Relaxed crystal structures

CoRuSe4 (P21/c), relaxed in r2SCAN:
{"group": "P2_1/c", "cell": {"a": 5.911, "b": 5.949, "c": 5.965, "beta": 90.54}, "sites": [["Co", "2a", 0, 0, 0], ["Ru", "2d", 0.5, 0, 0.5], ["Se", "4e", 0.117, 0.1204, 0.617], ["Se", "4e", 0.3786, 0.6184, 0.6184]]}

KCoFeSe2 (I-4m2), relaxed in r2SCAN:
{"group": "I-4m2", "cell": {"a": 3.791, "c": 14.565}, "sites": [["K", "2a", 0, 0, 0], ["Fe", "2c", 0, 0.5, 0.25], ["Co", "2d", 0, 0.5, 0.75], ["Se", "4e", 0, 0, 0.3605]]}

NaCo2Se2 (I4/mmm), relaxed in r2SCAN:
{"group": "I4/mmm", "cell": {"a": 3.72, "c": 13.766}, "sites": [["Na", "2a", 0, 0, 0], ["Co", "4d", 0, 0.5, 0.25], ["Se", "4e", 0, 0, 0.3656]]}

KNiCoSe2 (I-4m2), relaxed in r2SCAN:
{"group": "I-4m2", "cell": {"a": 3.857, "c": 13.971}, "sites": [["K", "2a", 0, 0, 0], ["Ni", "2c", 0, 0.5, 0.25], ["Co", "2d", 0, 0.5, 0.75], ["Se", "4e", 0, 0, 0.355]]}

K2CoMnSe4 (C222), relaxed in r2SCAN:
{"group": "C222", "cell": {"a": 12.996, "b": 5.645, "c": 5.639}, "sites": [["Mn", "2a", 0, 0, 0], ["Co", "2c", 0.5, 0, 0.5], ["K", "4k", 0.25, 0.25, 0.7504], ["Se", "8l", 0.0989, 0.2562, 0.256]]}

CuCoMn2Se4 (I-4), relaxed in r2SCAN:
{"group": "I-4", "cell": {"a": 5.628, "c": 11.325}, "sites": [["Mn", "2a", 0, 0, 0], ["Mn", "2c", 0, 0.5, 0.25], ["Co", "2b", 0, 0, 0.5], ["Cu", "2d", 0, 0.5, 0.75], ["Se", "8g", 0.2656, 0.2527, 0.124]]}

NiCoMn2Se4 (I-4), relaxed in r2SCAN:
{"group": "I-4", "cell": {"a": 5.545, "c": 11.714}, "sites": [["Mn", "2a", 0, 0, 0], ["Mn", "2c", 0, 0.5, 0.25], ["Co", "2b", 0, 0, 0.5], ["Ni", "2d", 0, 0.5, 0.75], ["Se", "8g", 0.268, 0.247, 0.125]]}

AgCoMn2Se4 (I-4), relaxed in r2SCAN:
{"group": "I-4", "cell": {"a": 5.732, "c": 11.614}, "sites": [["Mn", "2a", 0, 0, 0], ["Mn", "2c", 0, 0.5, 0.25], ["Co", "2b", 0, 0, 0.5], ["Ag", "2d", 0, 0.5, 0.75], ["Se", "8g", 0.2482, 0.2709, 0.116]]}

Li2Co3Mn5Se10 (C222), relaxed in r2SCAN:
{"group": "C222", "cell": {"a": 28.491, "b": 5.663, "c": 5.721}, "sites": [["Mn", "2a", 0, 0, 0], ["Mn", "4e", 0.5999, 0, 0], ["Mn", "4f", 0.6995, 0, 0.5], ["Co", "2c", 0.5, 0, 0.5], ["Co", "4e", 0.201, 0, 0], ["Li", "4f", 0.1002, 0, 0.5], ["Se", "8l", 0.0477, 0.2617, 0.2587], ["Se", "8l", 0.1525, 0.2419, 0.7628], ["Se", "4k", 0.25, 0.25, 0.2395]]}
